Relaxed structures from a DFT study of these cases:
- an O vacancy near the interface of amorphous HfO2 on amorphous InGaZnO4
- an O vacancy with added S near the interface of amorphous HfO2 on amorphous InGaZnO4

They can include metastable forms and reference structures, such as a clean host or a free molecule. Learned potentials proposed many of the starting structures, and made any amorphous part.

A periodic cell (Ga20Hf40In20O159SZn20), relaxed in r2SCAN:
260
Lattice="11 0 0 0 11 0 0 0 26.3517" pbc="T T T"
O 7.918 1.003 0.065
O 6.094 8.334 0.087
In 1.762 9.259 0.241
O 4.413 5.657 0.402
O 5.231 0.034 0.452
O 3.482 8.216 0.646
Ga 0.876 4.305 0.706
O 10.343 5.522 0.783
In 9.565 2.099 0.92
Zn 5.267 1.979 1.008
O 0.239 7.884 1.106
O 7.64 9.739 1.522
Zn 6.986 7.449 1.603
O 7.189 5.378 1.69
In 4.874 9.525 1.815
In 9.71 9.511 1.848
O 0.767 10.234 1.838
In 1.894 0.994 1.911
O 0.777 2.805 1.974
O 1.849 5.347 1.955
Zn 7.295 0.56 2.074
O 3.673 2.105 2.178
Ga 9.018 5.462 2.175
In 3.679 6.553 2.179
O 8.802 7.407 2.277
O 6.645 2.382 2.377
Ga 0.695 6.752 2.496
O 9.289 0.786 2.639
O 9.239 3.616 2.624
O 5.381 7.711 2.791
O 3.22 10.407 2.808
Zn 2.962 3.73 2.859
Zn 6.234 4.178 2.975
O 2.033 7.803 3.118
O 4.505 4.851 3.442
O 5.852 10.821 3.387
O 10.469 5.885 3.594
Ga 1.639 9.586 3.569
Zn 4.237 0.897 3.704
In 0.107 3.802 3.775
Zn 8.164 2.433 3.884
O 10.344 9.238 3.906
O 1.229 0.588 4.078
O 2 3.963 4.538
In 9.116 7.558 4.491
In 10.191 0.325 4.585
O 7.64 5.968 4.553
In 5.793 7.18 4.795
Ga 6.825 10.349 4.843
O 3.687 6.824 4.939
O 6.754 3.3 5.01
O 7.305 8.632 4.983
O 8.152 0.661 5.202
O 10.172 2.599 5.163
O 3.747 1.691 5.378
O 2.078 9.425 5.42
In 3.629 4.81 5.504
Ga 7.247 4.814 5.947
Zn 5.441 2.13 6.029
In 2.015 0.594 6.088
Ga 2.991 7.997 6.128
O 5.964 0.024 6.339
O 5.621 5.614 6.373
O 9.926 7.496 6.43
O 10.935 10.724 6.482
O 4.733 8.445 6.767
Zn 0.388 8.794 6.753
Ga 10.639 3.017 6.906
Ga 7.741 0.918 7.067
O 0.129 4.723 7.351
O 8.396 4.87 7.379
O 1.792 7.409 7.359
O 3.225 4.49 7.5
Ga 9.839 6.05 7.511
Ga 4.832 10.134 7.502
O 0.994 1.893 7.577
O 6.499 2.213 7.641
O 9.216 2.102 7.729
O 3.104 10.716 7.713
Zn 5.423 6.935 7.843
O 8.446 10.532 8.046
Zn 1.724 5.626 8.173
In 10.389 0.355 8.47
O 0.646 9.562 8.789
In 7.896 3.361 8.937
O 6.936 7.31 8.921
Ga 4.335 4.423 8.995
Zn 1.984 2.28 9.136
O 5.643 10.508 9.093
O 10.286 6.685 9.245
Zn 5.525 1.496 9.344
In 7.535 9.179 9.284
Ga 2.406 10.008 9.321
O 4.407 6.288 9.37
O 3.897 2.671 9.46
O 6.144 4.394 9.484
Ga 10.928 8.327 9.979
O 3.732 8.934 10.014
O 2.066 5.623 10.121
O 7.282 1.799 10.234
O 2.192 0.518 10.305
O 10.089 0.955 10.44
O 9.109 3.985 10.513
O 9.37 9.136 10.527
Ga 3.125 7.175 10.561
Ga 9.603 5.732 10.708
In 6.302 6.152 10.665
O 1.293 2.824 10.912
O 1.401 8.071 11.046
Ga 5 10.128 11.075
O 6.841 9.65 11.233
In 8.323 0.347 11.348
O 5.085 1.028 11.412
O 8.206 6.67 11.354
Zn 0.648 0.719 11.578
In 3.287 2.014 11.562
Ga 1.579 4.527 11.585
Zn 6.368 2.538 11.851
O 4.5 6.859 11.947
O 3.386 4.104 11.988
O 10.865 5.263 11.962
In 9.65 3.163 12.407
In 8.589 8.46 12.442
O 4.252 9.653 12.698
O 0.562 10.125 12.671
S 6.409 4.54 12.848
O 7.931 1.914 12.921
Ga 1.061 8.401 12.927
Ga 4.304 5.289 12.974
O 8.567 10.472 13.24
O 10.842 1.715 13.321
O 10.361 7.61 13.345
Zn 5.327 8.237 13.332
O 2.703 1.172 13.372
O 1.933 6.782 13.434
O 1.256 4.087 13.629
O 7.12 7.91 13.723
Hf 0.017 5.772 14.046
Zn 10.442 10.795 14.029
O 9.439 4.397 14.11
Zn 3.176 10.413 14.109
Hf 1.51 2.32 14.485
Hf 7.712 0.896 14.738
O 3.998 5.466 14.796
O 1.829 8.947 14.799
Zn 7.948 7.308 15.248
O 4.639 8.091 15.183
O 5.91 2.509 15.337
Hf 2.824 7.185 15.304
O 0.875 0.411 15.64
O 9.22 10.929 15.627
O 3.21 2.621 15.729
O 9.588 6.266 15.72
O 6.274 10.897 15.709
O 8.68 2.377 15.777
O 6.87 5.705 15.826
O 1.219 5.895 15.783
Hf 5.292 4.314 15.879
Hf 8.524 4.389 15.95
O 3.758 10.546 16.033
O 0.601 2.897 16.277
Hf 4.681 1.251 16.528
Hf 5.513 9.198 16.613
Hf 10.255 1.331 16.707
O 7.415 8.354 16.839
Hf 1.248 9.706 16.787
O 10.711 8.24 17.148
O 2.505 8.021 17.161
Hf 10.989 6.232 17.315
Hf 2.215 3.302 17.514
O 4.192 4.22 17.53
O 9.784 4.523 17.485
O 6.761 4.232 17.604
O 5.036 7.495 17.86
O 10.548 10.664 17.895
O 5.943 1.556 18.074
Hf 6.613 6.322 18.145
Hf 9.005 8.946 18.132
O 3.441 1.818 18.173
O 9.448 1.978 18.435
O 1.579 5.073 18.372
O 2.219 10.316 18.375
O 5.079 10.005 18.49
O 7.978 10.554 18.658
O 1.078 2.342 18.927
O 8.215 7.192 19.028
Hf 3.497 8.605 19.023
Hf 5.446 3.332 19.1
Hf 10.251 3.655 19.341
O 10.572 6.106 19.341
O 5.782 5.458 19.681
O 1.65 7.86 19.743
Hf 6.336 0.315 19.804
Hf 9.677 0.422 19.774
Hf 2.594 0.832 19.77
O 9.946 9.116 19.959
O 6.899 2.491 20.248
O 8.668 4.617 20.215
Hf 1.395 5.886 20.308
O 4.59 1.254 20.421
O 4.252 7.616 20.633
O 3.031 9.956 20.647
O 0.564 0.209 20.675
O 4.245 3.821 20.704
O 9.773 2.25 20.873
O 0.503 4.143 20.911
Hf 9.238 6.484 20.868
O 8.12 0.225 21.057
Hf 0.748 9.157 21.099
O 6.038 9.856 21.431
O 2.356 2.017 21.477
Hf 4.699 5.713 21.55
O 0.123 6.992 21.708
Hf 7.766 3.51 21.755
O 7.996 7.731 21.825
O 2.575 5.93 21.926
Hf 0.483 2.262 21.972
O 6.575 5.159 22.169
Hf 4.223 9.197 22.246
Hf 4.237 2.334 22.296
Hf 7.944 9.698 22.391
O 2.09 8.657 22.601
O 10.13 9.517 22.577
O 8.972 5.345 22.689
O 4.094 0.204 22.839
O 6.288 2.45 22.889
O 5.143 7.324 23.052
O 4.197 4.271 23.164
O 8.855 2.774 23.339
Hf 1.567 6.907 23.411
O 0.655 0.78 23.489
Hf 7.254 6.635 23.5
O 0.526 3.383 23.609
O 8.544 0.021 24.036
O 7.269 8.689 24.082
O 3.344 2.114 24.318
Hf 9.725 4.37 24.401
Hf 10.433 10.381 24.407
O 0.127 5.984 24.549
O 4.025 9.217 24.48
O 6.162 0.277 24.557
Hf 7.376 1.95 24.581
O 2.986 6.295 24.663
Hf 4.17 0.205 24.858
O 5.936 5.777 24.855
O 0.638 8.589 24.89
Hf 1.26 2.002 25.048
Hf 4.009 4.281 25.137
O 8.576 6.279 25.08
Hf 4.625 7.362 25.293
O 8.233 3.591 25.624
O 5.582 3.035 25.75
Hf 10.189 7.233 25.829
Hf 7.289 9.972 25.774
O 10.755 3.251 25.936
O 9.315 9.183 25.904
O 10.837 0.729 25.955
O 2.277 3.658 26.02
O 2.424 0.331 26.105
Zn 6.775 4.724 26.279

A periodic cell (Ga20Hf40In20O159SZn20, charge +3, net moment 1 μB), relaxed in r2SCAN:
260
Lattice="11 0 0 0 11 0 0 0 26.3517" pbc="T T T"
O 7.877 0.972 0.132
O 6.094 8.352 0.126
In 1.739 9.262 0.253
O 4.386 5.684 0.437
O 5.213 0.053 0.473
Ga 0.857 4.328 0.727
O 3.469 8.238 0.669
O 10.316 5.538 0.806
In 9.541 2.146 0.942
Zn 5.22 2.012 1.011
O 0.217 7.904 1.121
Zn 6.955 7.423 1.617
O 7.6 9.787 1.577
O 7.178 5.381 1.711
In 4.84 9.543 1.829
In 1.876 1.027 1.927
In 9.723 9.543 1.855
O 0.778 10.252 1.862
O 0.744 2.827 1.991
O 1.828 5.37 1.978
Zn 7.256 0.6 2.05
O 3.657 2.138 2.188
Ga 9.008 5.489 2.214
In 3.659 6.575 2.223
O 6.663 2.397 2.344
O 8.769 7.458 2.254
Ga 0.688 6.785 2.514
O 9.244 0.779 2.637
O 9.226 3.639 2.653
O 5.372 7.742 2.796
O 3.234 10.449 2.849
Zn 2.946 3.76 2.878
Zn 6.245 4.182 3.018
O 2.026 7.835 3.134
O 4.511 4.862 3.45
O 5.894 10.903 3.367
O 10.441 5.932 3.6
Ga 1.648 9.62 3.585
Zn 4.239 0.945 3.718
In 0.107 3.843 3.8
O 10.33 9.266 3.915
Zn 8.214 2.463 3.953
O 1.211 0.632 4.083
O 7.662 6.002 4.536
In 9.115 7.603 4.514
In 10.189 0.338 4.609
O 1.995 4.009 4.557
In 5.8 7.224 4.791
O 3.692 6.856 4.941
Ga 6.842 10.408 4.854
O 6.749 3.336 4.994
O 7.301 8.684 4.973
O 8.167 0.709 5.232
O 10.142 2.635 5.171
O 3.745 1.75 5.377
O 2.087 9.481 5.427
In 3.661 4.832 5.505
Ga 7.264 4.848 5.932
In 2.009 0.651 6.085
Zn 5.425 2.183 6.065
Ga 3.01 8.051 6.118
O 5.976 0.096 6.338
O 5.649 5.66 6.343
O 9.908 7.552 6.46
O 10.941 10.766 6.513
O 4.755 8.508 6.748
Zn 0.381 8.845 6.763
Ga 10.599 3.064 6.92
Ga 7.744 0.978 7.103
O 0.086 4.786 7.293
O 8.35 4.907 7.413
O 1.806 7.504 7.373
O 3.261 4.522 7.493
Ga 9.787 6.101 7.534
Ga 4.855 10.19 7.5
O 0.963 1.939 7.589
O 6.486 2.273 7.671
O 3.132 10.803 7.706
O 9.199 2.16 7.777
Zn 5.539 6.999 7.771
Zn 1.715 5.661 7.986
O 8.473 10.6 8.086
In 10.395 0.438 8.513
O 0.648 9.64 8.847
O 7.072 7.314 8.865
In 7.82 3.428 8.983
Zn 2.004 2.287 9.115
Ga 4.194 4.545 9.13
O 5.688 10.541 9.085
O 4.512 6.444 9.294
O 10.311 6.704 9.256
In 7.555 9.211 9.262
Ga 2.425 10.083 9.282
Zn 5.518 1.541 9.374
O 3.869 2.716 9.498
O 6.048 4.392 9.712
O 2.298 5.544 9.904
Ga 10.965 8.338 9.983
O 3.741 9.034 10.012
O 2.213 0.557 10.32
O 7.311 1.796 10.261
Ga 3.204 7.252 10.441
O 9.194 3.985 10.457
O 10.092 1.009 10.562
In 6.317 6.269 10.625
O 9.396 9.128 10.561
Ga 9.646 5.727 10.711
O 1.232 2.83 10.891
O 1.46 7.962 11.012
Ga 5.012 10.136 11.091
O 6.838 9.586 11.236
Ga 1.629 4.547 11.34
In 8.304 0.271 11.365
O 5.091 1.027 11.41
O 8.222 6.591 11.411
Zn 0.711 0.582 11.584
In 3.303 2.054 11.571
O 0.05 5.357 11.844
Zn 6.44 2.455 11.921
O 3.405 4.192 11.894
O 4.551 6.9 11.881
In 9.838 2.939 12.17
In 8.661 8.384 12.462
O 4.322 9.627 12.738
O 0.655 10.039 12.691
O 8.006 1.861 12.938
S 6.152 4.488 12.873
Ga 1.185 8.318 12.905
Ga 3.822 5.564 13.005
O 10.96 1.624 13.332
O 10.493 7.541 13.314
O 8.596 10.384 13.255
O 2.81 1.171 13.385
O 2.187 6.7 13.378
Zn 5.422 8.24 13.369
O 1.378 4.041 13.627
O 7.195 7.771 13.765
O 9.592 4.278 13.877
Hf 0.103 5.658 13.946
Zn 10.497 10.726 14.025
Zn 3.226 10.391 14.121
O 6.826 4.654 14.373
Hf 1.575 2.286 14.473
Hf 7.742 0.831 14.754
O 3.986 5.452 14.85
O 1.848 8.853 14.804
O 4.699 8.017 15.213
O 5.942 2.263 15.324
Zn 8.114 7.407 15.299
Hf 2.858 7.192 15.423
Hf 8.565 4.321 15.649
O 9.566 6.173 15.578
O 9.298 10.907 15.616
O 0.942 0.359 15.681
O 8.745 2.336 15.746
O 3.347 2.663 15.749
Hf 5.175 4.098 15.716
O 1.208 5.91 15.73
O 6.387 10.776 15.809
O 3.825 10.479 16.023
O 0.686 2.869 16.26
Hf 4.753 1.15 16.604
Hf 10.311 1.312 16.715
Hf 5.518 9.153 16.653
O 6.866 5.016 16.771
Hf 1.19 9.661 16.825
O 7.405 8.197 16.889
O 10.637 8.152 17.135
O 2.497 8.021 17.223
Hf 10.943 6.133 17.266
O 9.754 4.45 17.384
Hf 2.243 3.308 17.522
O 4.399 4.138 17.563
O 10.536 10.612 17.906
O 4.998 7.518 17.95
O 5.997 1.561 18.124
O 3.485 1.855 18.243
Hf 8.993 8.882 18.203
O 1.619 5.092 18.327
Hf 6.534 6.346 18.292
O 9.431 1.933 18.417
O 2.2 10.327 18.371
O 5.051 10.052 18.486
O 7.951 10.495 18.683
O 1.078 2.319 18.872
O 8.145 7.203 19.149
Hf 3.469 8.62 19.075
Hf 5.181 3.147 19.274
Hf 10.172 3.648 19.311
O 10.54 6.062 19.304
O 5.763 5.225 19.671
Hf 6.345 0.287 19.843
Hf 9.657 0.403 19.775
Hf 2.538 0.818 19.789
O 1.63 7.867 19.774
O 9.932 9.08 19.993
O 8.62 4.611 20.197
O 6.838 2.485 20.275
Hf 1.367 5.876 20.296
O 4.57 1.307 20.445
O 4.247 7.574 20.649
O 0.536 0.189 20.666
O 3.035 9.966 20.669
O 4.035 3.817 20.792
O 9.736 2.239 20.855
O 0.472 4.122 20.858
Hf 9.226 6.473 20.895
O 8.107 0.21 21.071
Hf 0.715 9.144 21.141
O 6.012 9.851 21.448
O 2.297 1.963 21.512
Hf 4.635 5.691 21.604
O 0.099 6.983 21.704
Hf 7.711 3.522 21.757
O 2.519 5.921 21.944
O 7.993 7.724 21.866
Hf 0.426 2.273 21.983
O 6.525 5.164 22.185
Hf 4.202 9.192 22.287
Hf 4.156 2.328 22.379
Hf 7.931 9.69 22.417
O 2.073 8.65 22.624
O 10.099 9.523 22.609
O 8.935 5.332 22.686
O 4.067 0.2 22.869
O 6.233 2.462 22.917
O 5.102 7.314 23.08
O 4.164 4.282 23.22
O 8.798 2.783 23.343
Hf 1.536 6.899 23.435
O 0.599 0.796 23.511
Hf 7.218 6.631 23.516
O 0.485 3.402 23.608
O 8.504 0.023 24.077
O 7.225 8.687 24.1
O 3.3 2.105 24.346
Hf 9.696 4.368 24.412
Hf 10.405 10.393 24.442
O 4.006 9.219 24.509
O 6.127 0.282 24.573
Hf 7.319 1.96 24.584
O 0.085 5.995 24.564
O 2.96 6.311 24.693
Hf 4.13 0.202 24.892
O 5.91 5.783 24.893
O 0.592 8.604 24.913
Hf 1.222 2.017 25.066
O 8.541 6.256 25.094
Hf 3.987 4.311 25.194
Hf 4.599 7.367 25.329
O 8.23 3.545 25.671
O 5.567 3.045 25.758
Hf 7.25 9.975 25.766
O 10.741 3.278 25.946
Hf 10.147 7.234 25.857
O 10.793 0.752 25.985
O 2.256 3.666 26.045
O 9.268 9.195 25.955
O 2.388 0.341 26.124
Zn 6.792 4.727 26.288

A periodic cell (Ga20Hf40In20O159SZn20), relaxed in r2SCAN:
260
Lattice="11 0 0 0 11 0 0 0 26.3517" pbc="T T T"
O 7.872 1.04 0.064
O 6.065 8.383 0.108
In 1.743 9.298 0.226
O 4.396 5.697 0.438
O 5.205 0.064 0.456
Ga 0.876 4.345 0.702
O 3.453 8.252 0.675
In 9.526 2.163 0.888
O 10.379 5.586 0.873
Zn 5.271 2.006 0.991
O 0.23 7.948 1.116
O 7.634 9.771 1.54
Zn 6.998 7.487 1.589
O 7.194 5.413 1.7
In 4.866 9.552 1.821
O 0.756 10.284 1.834
In 1.889 1.039 1.883
In 9.708 9.554 1.853
O 0.779 2.85 1.969
O 1.862 5.376 1.96
Zn 7.29 0.582 2.098
O 3.673 2.145 2.156
Ga 9.011 5.503 2.228
In 3.667 6.595 2.215
O 8.805 7.448 2.296
O 6.634 2.395 2.376
Ga 0.676 6.768 2.474
O 9.274 0.847 2.646
O 9.236 3.651 2.629
Zn 2.946 3.765 2.833
O 5.393 7.738 2.784
O 3.217 10.455 2.791
Zn 6.236 4.188 2.928
O 2.005 7.823 3.14
O 4.524 4.848 3.427
O 5.855 10.835 3.414
Ga 1.641 9.622 3.546
O 10.479 5.919 3.629
Zn 4.256 0.948 3.675
In 0.114 3.83 3.776
Zn 8.187 2.447 3.879
O 10.355 9.277 3.912
O 1.227 0.638 4.063
O 2.01 3.992 4.537
O 7.697 5.964 4.536
In 9.153 7.587 4.512
In 10.201 0.355 4.583
In 5.848 7.167 4.754
O 3.739 6.822 4.899
Ga 6.836 10.355 4.864
O 6.791 3.281 5.027
O 7.326 8.638 4.993
O 8.174 0.649 5.239
O 10.171 2.628 5.166
O 3.787 1.743 5.358
O 2.158 9.486 5.38
In 3.692 4.789 5.462
Ga 7.302 4.804 5.927
In 2.059 0.631 6.035
Zn 5.476 2.136 6.049
Ga 3.041 8.028 6.049
O 5.671 5.608 6.332
O 5.985 0.038 6.37
O 9.93 7.506 6.465
O 10.983 10.695 6.462
O 4.762 8.459 6.753
Zn 0.412 8.774 6.753
Ga 10.635 3.051 6.91
Ga 7.752 0.916 7.103
O 1.834 7.432 7.271
O 0.117 4.758 7.374
O 8.426 4.839 7.377
O 1.026 1.913 7.512
O 3.312 4.441 7.462
Ga 4.855 10.128 7.515
Ga 9.806 6.081 7.574
O 9.229 2.11 7.738
O 6.502 2.209 7.695
O 3.138 10.771 7.697
Zn 5.552 6.953 7.769
Zn 1.79 5.618 7.977
O 8.455 10.53 8.092
In 10.424 0.355 8.387
O 7.133 7.256 8.786
O 0.621 9.518 8.822
Zn 2.089 2.245 9.041
In 7.899 3.376 8.973
Ga 4.439 4.461 8.955
O 5.677 10.455 9.127
Ga 2.376 10.035 9.249
O 4.457 6.355 9.269
O 10.222 6.729 9.317
In 7.523 9.162 9.322
Zn 5.553 1.439 9.376
O 3.977 2.711 9.498
O 6.211 4.492 9.536
O 2.097 5.655 9.92
O 3.656 8.938 9.946
Ga 10.888 8.362 10.086
O 7.358 1.706 10.23
O 2.258 0.503 10.296
O 10.269 0.888 10.353
Ga 3.109 7.188 10.445
O 9.18 3.934 10.527
In 6.27 6.418 10.625
O 9.277 9.116 10.648
O 1.31 2.798 10.749
Ga 9.624 5.695 10.748
O 1.384 7.995 11.109
Ga 4.941 9.962 11.058
O 6.471 8.842 11.153
Ga 1.522 4.52 11.256
In 8.585 0.42 11.355
O 5.086 0.915 11.397
In 3.313 2.041 11.545
Zn 0.757 0.603 11.596
O 8.201 6.475 11.562
Zn 6.411 2.404 11.832
O 10.968 5.252 11.941
O 4.417 6.877 11.851
O 3.164 4.125 12.049
In 9.735 3.219 12.475
In 8.582 8.36 12.589
O 0.327 9.986 12.619
S 6.06 4.425 12.721
O 4.273 9.587 12.749
O 7.962 1.932 12.929
Ga 3.835 5.515 12.962
Ga 1.075 8.341 12.974
O 8.213 10.392 13.094
O 10.734 1.553 13.163
O 2.593 1.097 13.259
O 2.132 6.626 13.447
O 10.438 7.482 13.391
Zn 5.479 8.267 13.37
O 1.03 3.883 13.727
Zn 7.722 5.75 13.761
O 7.15 7.563 13.831
O 9.343 4.6 14.01
Zn 10.222 10.703 13.973
Zn 3.256 10.401 14.11
Hf 0.228 5.692 14.152
Hf 1.363 2.115 14.485
Hf 7.425 0.902 14.695
O 1.851 8.826 14.73
O 4.199 5.556 14.789
O 5.632 2.237 15.107
O 4.714 8.254 15.267
Hf 5.561 4.221 15.436
Hf 2.999 7.202 15.364
O 0.613 0.288 15.518
O 8.932 10.82 15.488
O 8.415 2.32 15.743
O 7.265 5.144 15.701
O 1.614 5.713 15.843
O 6.041 10.806 15.751
O 2.848 2.621 15.856
O 10.152 5.988 15.923
O 0.056 2.748 16.006
O 3.279 10.75 16.021
Hf 9.155 4.237 16.212
Hf 4.489 1.245 16.541
Hf 9.971 1.126 16.624
Hf 1.29 9.753 16.732
Hf 5.837 9.003 16.765
O 7.518 8.025 16.931
O 10.784 8.257 17.129
O 2.392 7.897 17.186
O 5.301 4.242 17.36
Hf 1.735 3.336 17.503
Hf 0.546 6.398 17.451
O 10.854 4.338 17.667
O 5.06 7.375 17.87
O 10.495 10.594 17.873
O 8.278 4.6 17.974
O 5.827 1.448 18.05
Hf 6.739 6.091 18.157
Hf 9.03 8.748 18.153
O 9.303 1.968 18.341
O 3.438 2.249 18.277
O 2.253 10.292 18.351
O 5.1 9.895 18.516
O 2.083 5.141 18.553
O 7.956 10.398 18.573
O 0.995 1.998 18.72
Hf 3.534 8.505 19.026
Hf 5.194 3.189 19.169
O 8.097 7.174 19.207
Hf 9.818 3.769 19.328
O 10.569 6.129 19.335
Hf 9.658 0.413 19.681
Hf 2.541 0.839 19.707
O 5.826 5.277 19.7
O 1.652 7.776 19.709
Hf 6.299 0.234 19.753
O 9.961 8.915 19.994
O 6.831 2.486 20.17
O 4.547 1.261 20.384
Hf 1.376 5.769 20.38
O 8.62 4.772 20.55
O 0.504 0.158 20.636
O 2.993 9.917 20.62
O 0.411 4.037 20.738
O 4.263 7.581 20.653
O 9.671 2.202 20.797
O 4.145 3.817 20.797
O 8.091 0.163 20.942
Hf 9.25 6.685 20.926
Hf 0.777 9.111 21.062
O 2.263 1.992 21.409
O 5.973 9.906 21.445
Hf 4.673 5.706 21.59
Hf 7.531 3.518 21.742
O 0.156 7.015 21.766
Hf 0.374 2.242 21.889
O 7.89 7.819 21.864
O 2.548 5.922 21.989
Hf 4.12 2.323 22.331
O 6.514 5.188 22.283
Hf 4.176 9.208 22.26
Hf 7.887 9.766 22.409
O 2.078 8.674 22.612
O 10.063 9.54 22.579
O 4.02 0.207 22.843
O 6.155 2.405 22.88
O 8.961 5.643 22.871
O 5.087 7.37 23.091
O 4.153 4.279 23.215
O 8.7 2.898 23.279
O 0.6 0.808 23.458
O 0.404 3.396 23.529
Hf 1.532 6.946 23.46
Hf 7.249 6.708 23.564
O 8.513 0.106 24.022
O 7.253 8.747 24.126
O 3.266 2.108 24.302
Hf 9.683 4.418 24.364
Hf 10.394 10.41 24.383
O 3.96 9.248 24.516
O 6.121 0.291 24.555
Hf 7.301 1.986 24.59
O 0.097 6.01 24.609
O 2.956 6.323 24.709
Hf 4.124 0.226 24.868
O 5.895 5.818 24.883
O 0.609 8.617 24.885
Hf 1.199 2.053 25.006
Hf 4.008 4.334 25.18
O 8.486 6.329 25.27
Hf 4.587 7.4 25.321
O 8.242 3.589 25.642
O 5.579 3.046 25.721
Hf 7.263 10.017 25.797
O 10.79 0.8 25.928
O 10.746 3.332 25.922
Hf 10.154 7.265 25.873
O 9.3 9.242 25.915
O 2.262 3.682 26.002
O 2.378 0.37 26.101
Zn 6.853 4.824 26.253
